Relaxed structures: P6/mmm ThNi2(10-11) on Imm2 Cu2SnTe3(121)

8 cells of ThNi2(10-11) on 3 of Cu2SnTe3(121), with [4-51-3] along [11-3]; the film is strained by +0.8% and −2.7% in the plane and +1.8% along its normal. The learned potential PET-MAD placed the film on the substrate, for up to three pairs of terminations. DFT then relaxed up to 6 Å on each side of the interface, with the rest of the substrate held and the rest of the film rigid, and the same atoms of each slab alone.

The interface (24 Cu, 80 Ni, 12 Sn, 36 Te and 40 Th atoms), relaxed in r2SCAN+rVV10:
192
Lattice="8.6209 7.3609 0 -13.7048 7.3609 0 0 0 38.4" pbc="T T F"
Te -6.19 3.484 7.402
Te 1.251 3.484 7.402
Te -5.011 10.845 7.402
Te -10.161 5.602 8.449
Te -2.72 5.602 8.449
Te 4.722 5.602 8.449
Cu -4.08 3.556 8.87
Cu 3.362 3.556 8.87
Cu -11.786 8.956 8.932
Cu -4.344 8.956 8.932
Cu 3.098 8.956 8.932
Cu -2.901 10.916 8.87
Sn -7.571 5.026 9.233
Sn -0.129 5.026 9.233
Sn -6.392 12.387 9.233
Te -0.07 0.136 9.555
Te -6.333 7.496 9.555
Te 1.109 7.496 9.555
Cu -11.334 6.914 10.359
Cu -3.892 6.914 10.359
Cu 3.549 6.914 10.359
Te -9.863 9.116 10.653
Te -2.421 9.116 10.653
Te 5.021 9.116 10.653
Cu -1.146 1.415 11.441
Cu -7.409 8.776 11.441
Cu 0.033 8.776 11.441
Te -0.254 3.768 11.813
Te -6.517 11.129 11.813
Te 0.925 11.129 11.813
Sn -4.952 3.436 12.43
Sn 2.49 3.436 12.43
Sn -3.773 10.797 12.43
Te -3.718 5.897 12.749
Te 3.724 5.897 12.749
Te -2.539 13.258 12.749
Cu -8.805 5.315 13.552
Cu -1.363 5.315 13.552
Cu 6.079 5.315 13.552
Te -7.382 7.484 13.638
Te 0.004 7.462 13.625
Te 7.392 7.494 13.654
Cu -12.558 7.127 14.508
Cu 2.328 7.06 14.526
Cu -5.038 7.091 14.558
Te 3.571 9.289 14.83
Te -11.347 9.346 14.896
Te -4.035 9.462 14.917
Sn -1.167 9.359 15.329
Te -1.293 4.016 15.702
Te -7.703 11.371 15.76
Sn -8.652 8.633 15.909
Te 0.123 11.786 15.864
Sn -2.394 1.359 15.969
Cu -6.128 3.628 16.321
Cu -5.242 11.186 16.366
Cu 1.104 3.553 16.463
Te -4.575 5.636 16.697
Te 2.236 5.844 16.807
Te -4.481 13.559 16.848
Cu 4.439 4.808 17.619
Cu -2.319 5.161 17.767
Te -1.657 8.624 18.03
Cu -8.688 5.49 18.204
Te 0.19 2.208 18.599
Sn -0.034 6.154 18.56
Sn -6.335 6.594 18.58
Sn -11.056 6.249 18.741
Te 1.944 9.845 18.683
Te -4.672 10.18 18.746
Te 5.67 6.714 18.913
Te -9.533 9.889 18.877
Ni 0.075 8.434 19.869
Ni -7.257 4.628 20.113
Ni -1.623 4.806 20.084
Ni 4.165 4.829 20.118
Ni -11.397 8.529 20.063
Ni -5.761 8.436 20.248
Ni -3.994 12.036 20.313
Th -4.212 3.698 20.478
Th 2.854 7.312 20.548
Th -1.123 10.922 20.545
Th -2.788 7.151 20.585
Th -5.231 14.507 20.553
Th -8.47 7.312 20.733
Ni 5.346 8.537 20.718
Th 1.544 3.825 20.819
Th -6.948 10.95 20.768
Ni -1.306 2.635 20.898
Ni -5.544 6.141 21.073
Ni 0.141 6.301 21.129
Ni -3.943 9.759 21.192
Ni -11.161 6.307 21.287
Ni 1.542 9.847 21.258
Ni 5.705 6.178 21.416
Ni -9.685 9.995 21.39
Ni 3.472 9.316 22.569
Ni 0.169 2.001 22.667
Ni -9.496 5.621 22.848
Ni -3.95 5.65 22.788
Ni -2.338 9.282 22.803
Ni 1.659 5.763 22.929
Ni -8.015 9.327 22.941
Ni -6.335 12.991 22.936
Th -6.677 4.54 23.164
Th -1.134 4.568 23.171
Th -5.177 8.225 23.203
Th 0.439 8.266 23.204
Th -3.589 11.886 23.222
Th 4.47 4.627 23.339
Th -10.814 8.289 23.252
Th 6.137 8.321 23.296
Ni -3.861 3.526 23.722
Ni -7.956 7.133 23.748
Ni -2.36 7.133 23.703
Ni -13.428 7.224 23.669
Ni 3.301 7.264 23.685
Ni -6.389 10.816 23.737
Ni -0.781 10.815 23.662
Ni 1.638 3.523 23.773
Ni -2.293 3.01 25.419
Ni 3.288 3.01 25.419
Ni -11.936 6.691 25.419
Ni -6.355 6.691 25.419
Ni -0.773 6.691 25.419
Ni 4.808 6.69 25.419
Ni -4.835 10.371 25.419
Ni 0.747 10.371 25.419
Th 0.498 1.935 25.865
Th -9.146 5.615 25.865
Th -3.564 5.615 25.865
Th 2.017 5.615 25.865
Th -7.626 9.296 25.865
Th -2.044 9.296 25.865
Th 3.537 9.296 25.865
Th -6.106 12.976 25.865
Ni -6.349 4.54 26.312
Ni -0.768 4.54 26.312
Ni 4.814 4.54 26.312
Ni -10.411 8.221 26.312
Ni -4.829 8.221 26.312
Ni 0.752 8.221 26.312
Ni 6.334 8.221 26.312
Ni -3.31 11.901 26.312
Ni -4.807 4.047 28.013
Ni 0.774 4.047 28.013
Ni -8.869 7.727 28.013
Ni -3.287 7.727 28.013
Ni 2.294 7.727 28.013
Ni 7.876 7.727 28.013
Ni -7.349 11.408 28.013
Ni -1.767 11.408 28.013
Th -2.046 2.98 28.38
Th -11.689 6.66 28.38
Th -6.107 6.66 28.38
Th -0.526 6.66 28.38
Th 5.056 6.66 28.38
Th -10.169 10.341 28.38
Th -4.588 10.341 28.38
Th 0.994 10.341 28.38
Ni 0.719 1.92 29.032
Ni -8.924 5.6 29.032
Ni -3.343 5.6 29.032
Ni 2.239 5.6 29.032
Ni -7.404 9.28 29.032
Ni -1.823 9.28 29.032
Ni 3.759 9.28 29.032
Ni -5.885 12.961 29.032
Ni -7.223 5.056 30.605
Ni -1.641 5.056 30.605
Ni 3.94 5.056 30.605
Ni -11.284 8.736 30.605
Ni -5.703 8.736 30.605
Ni -0.121 8.736 30.605
Ni 5.46 8.736 30.605
Ni -4.183 12.416 30.605
Th -0.292 0.226 31.008
Ni -1.332 2.778 31.044
Th -4.354 3.907 31.008
Th 1.228 3.907 31.008
Ni -10.976 6.458 31.044
Ni -5.394 6.458 31.044
Ni 0.187 6.458 31.044
Ni 5.769 6.458 31.044
Th -8.415 7.587 31.008
Th -2.834 7.587 31.008
Th 2.748 7.587 31.008
Ni -9.456 10.139 31.044
Ni -3.874 10.139 31.044
Ni 1.707 10.139 31.044
Th -6.896 11.268 31.008
Th -1.314 11.268 31.008

The strained slab of P6/mmm ThNi2(10-11) alone (80 Ni and 40 Th atoms), relaxed in r2SCAN+rVV10:
120
Lattice="8.6209 7.3609 0 -13.7048 7.3609 0 0 0 24" pbc="T T F"
Th -4.314 3.628 6.823
Th 1.269 3.627 6.824
Ni -7.374 4.783 6.812
Ni -1.788 4.785 6.808
Ni 3.793 4.777 6.809
Th -8.373 7.309 6.823
Th -2.792 7.308 6.823
Th 2.789 7.306 6.824
Th 8.368 7.31 6.822
Ni -11.436 8.461 6.806
Ni -5.848 8.463 6.806
Ni -0.27 8.463 6.809
Ni 5.31 8.463 6.808
Th -6.854 10.987 6.824
Th -1.275 10.988 6.821
Ni -4.334 12.145 6.811
Ni -1.434 2.49 7.227
Ni -11.075 6.168 7.226
Ni -5.493 6.168 7.225
Ni 0.092 6.169 7.224
Ni 5.668 6.168 7.226
Ni -9.556 9.843 7.226
Ni 1.607 9.849 7.226
Ni -3.972 9.851 7.226
Ni 0.281 1.933 8.808
Ni -9.357 5.612 8.805
Ni -3.778 5.613 8.807
Ni 1.803 5.612 8.809
Ni -7.841 9.295 8.811
Ni -2.256 9.293 8.807
Ni 3.322 9.294 8.807
Ni -6.318 12.974 8.805
Th -6.65 4.581 9.427
Th -1.07 4.581 9.425
Th 4.512 4.581 9.425
Th -10.714 8.26 9.425
Th -5.132 8.262 9.424
Th 0.451 8.262 9.426
Th 6.031 8.261 9.425
Th -3.61 11.941 9.427
Ni -3.884 3.51 9.874
Ni 1.696 3.509 9.875
Ni -7.947 7.191 9.875
Ni -2.366 7.191 9.875
Ni 3.216 7.191 9.875
Ni -6.426 10.873 9.875
Ni -0.845 10.872 9.874
Ni -4.907 14.552 9.875
Ni -2.304 3.006 11.565
Ni 3.277 3.006 11.565
Ni -11.947 6.687 11.565
Ni -6.366 6.687 11.565
Ni -0.784 6.687 11.565
Ni 4.797 6.687 11.565
Ni -4.846 10.367 11.565
Ni 0.735 10.367 11.565
Th 0.487 1.931 12.01
Th -9.156 5.612 12.01
Th -3.575 5.612 12.01
Th 2.006 5.612 12.01
Th -7.637 9.292 12.01
Th -2.055 9.292 12.01
Th 3.526 9.292 12.01
Th -6.117 12.973 12.01
Ni -6.36 4.536 12.457
Ni -0.779 4.536 12.457
Ni 4.803 4.536 12.457
Ni -10.422 8.217 12.457
Ni -4.84 8.217 12.457
Ni 0.741 8.217 12.457
Ni 6.323 8.217 12.457
Ni -3.321 11.897 12.457
Ni -4.818 4.043 14.159
Ni 0.763 4.043 14.159
Ni -8.88 7.723 14.159
Ni -3.298 7.723 14.159
Ni 2.283 7.723 14.159
Ni 7.865 7.723 14.159
Ni -7.36 11.404 14.159
Ni -1.779 11.404 14.159
Th -2.057 2.976 14.526
Th -11.7 6.656 14.526
Th -6.118 6.656 14.526
Th -0.537 6.656 14.526
Th 5.045 6.656 14.526
Th -10.18 10.337 14.526
Th -4.599 10.337 14.526
Th 0.983 10.337 14.526
Ni 0.708 1.916 15.177
Ni -8.935 5.596 15.177
Ni -3.354 5.596 15.177
Ni 2.228 5.596 15.177
Ni -7.415 9.277 15.177
Ni -1.834 9.277 15.177
Ni 3.748 9.277 15.177
Ni -5.895 12.957 15.177
Ni -7.234 5.052 16.75
Ni -1.652 5.052 16.75
Ni 3.929 5.052 16.75
Ni -11.295 8.732 16.75
Ni -5.714 8.732 16.75
Ni -0.132 8.732 16.75
Ni 5.449 8.732 16.75
Ni -4.194 12.412 16.75
Th -0.303 0.223 17.153
Ni -1.343 2.774 17.19
Th -4.364 3.903 17.153
Th 1.217 3.903 17.153
Ni -10.986 6.454 17.19
Ni -5.405 6.454 17.19
Ni 0.176 6.454 17.19
Ni 5.758 6.454 17.19
Th -8.426 7.583 17.153
Th -2.845 7.583 17.153
Th 2.737 7.583 17.153
Ni -9.467 10.135 17.19
Ni -3.885 10.135 17.19
Ni 1.696 10.135 17.19
Th -6.907 11.264 17.153
Th -1.325 11.264 17.153
